Relaxed surfaces of Ta3SiC (Cmcm)

Miller indices refer to the conventional cell with roughly a = 3.3 Å, b = 10.5 Å, c = 8.3 Å. A slab's termination, or an adsorbate's site, needn't be the most stable one. Unless it was free, the lattice is the bulk crystal's, which may come from another functional.

A (150) slab (12 C, 12 Si and 36 Ta atoms), relaxed in r2SCAN:
60
Lattice="8.2037 0 0 0 9.7876 0 0 0 24.7202" pbc="T T F"
Si 2.051 8.388 7.49
Ta 0.548 6.337 7.801
Ta 3.554 6.337 7.801
C 0.068 4.263 7.856
C 4.034 4.263 7.856
Ta 6.153 4.612 7.888
Si 6.153 9.786 8.312
Ta 4.582 2.202 8.384
Ta 7.723 2.202 8.384
Ta 2.051 3.923 8.584
Si 2.051 1.394 8.756
Ta 6.153 7.31 9.214
Ta 0.41 9.227 9.334
Ta 3.692 9.227 9.334
C 0.004 7.069 9.719
C 4.098 7.069 9.719
Si 6.153 2.877 10.215
Ta 4.526 4.908 10.153
Ta 7.779 4.908 10.153
Ta 2.051 6.727 10.239
Ta 6.153 0.407 10.957
Ta 0.465 2.2 11.107
Ta 3.637 2.2 11.107
Si 2.051 4.253 11.075
C 0.01 0.094 11.456
C 4.092 0.094 11.456
Ta 4.55 7.729 11.759
Ta 7.755 7.729 11.759
Si 6.153 5.659 11.983
Ta 2.051 9.521 11.999
Ta 6.153 3.22 12.721
Si 2.051 7.082 12.737
Ta 0.448 5.012 12.961
Ta 3.654 5.012 12.961
C 4.112 2.859 13.264
C 8.193 2.859 13.264
Ta 4.567 0.753 13.613
Ta 7.739 0.753 13.613
Si 6.153 8.488 13.645
Ta 2.051 2.546 13.763
Si 2.051 0.077 14.505
Ta 6.153 6.014 14.481
Ta 0.424 7.833 14.567
Ta 3.677 7.833 14.567
C 4.106 5.672 15.002
C 8.2 5.672 15.002
Ta 4.512 3.513 15.386
Ta 7.794 3.513 15.386
Ta 2.051 5.431 15.507
Si 6.153 1.56 15.965
Ta 6.153 8.818 16.136
Ta 0.48 0.751 16.336
Ta 3.622 0.751 16.336
Si 2.051 2.955 16.408
Ta 2.051 8.129 16.832
Ta 4.65 6.404 16.919
Ta 7.656 6.404 16.919
C 4.17 8.478 16.864
C 8.136 8.478 16.864
Si 6.153 4.353 17.23

A (131) slab (10 C, 10 Si and 30 Ta atoms), relaxed in r2SCAN with the first 19 atoms held:
50
Lattice="7.2 0 0 2.2894 8.5469 0 0 0 25.7702" pbc="T T F"
Ta 7.96 7.711 11.05
C 5.242 1.247 11.233
Ta 7.418 1.738 11.153
Si 3.318 7.669 11.195
Ta 3.067 0.756 11.313
Si 2.257 3.373 11.272
Ta 4.815 3.33 11.417
Ta 7.418 4.814 12.052
C 5.242 5.184 12.384
Ta 3.067 5.555 12.716
Ta 5.67 7.038 13.352
C 2.953 0.575 13.535
Ta 5.129 1.065 13.455
Si 8.228 6.996 13.496
Ta 0.778 0.084 13.615
Si 7.167 2.7 13.573
Ta 2.525 2.658 13.718
Ta 5.129 4.141 14.354
C 2.953 4.512 14.685
Ta 4.559 6.184 7.708
C 2.535 6.596 7.834
Ta 7.705 6.991 8.283
Si 5.583 8.482 8.343
C 7.451 1.906 8.816
Si 4.55 3.876 8.798
Ta 3.059 8.406 8.844
Ta 2.38 2.352 8.987
Ta 5.361 1.356 9.071
Ta 7.098 3.948 9.207
Ta 2.489 5.372 9.644
C 7.501 5.857 10.076
Ta 5.34 6.252 10.358
Ta 8.016 4.895 14.956
Ta 3.392 6.371 15.641
Ta 2.822 0.399 15.765
Si 4.844 2.076 15.818
Si 5.966 6.316 15.779
Ta 7.954 8.022 15.849
C 2.939 8.467 15.798
Ta 7.449 2.038 16.122
Ta 2.807 3.469 16.719
C 7.882 3.851 17.07
Ta 5.747 4.251 17.201
Ta 8.224 5.822 17.677
Ta 2.767 8.156 17.91
Ta 4.933 1.31 18.122
Ta 5.716 7.297 18.068
Si 3.604 5.637 18.207
Si 2.413 1.245 18.335
C 7.839 7.877 18.251
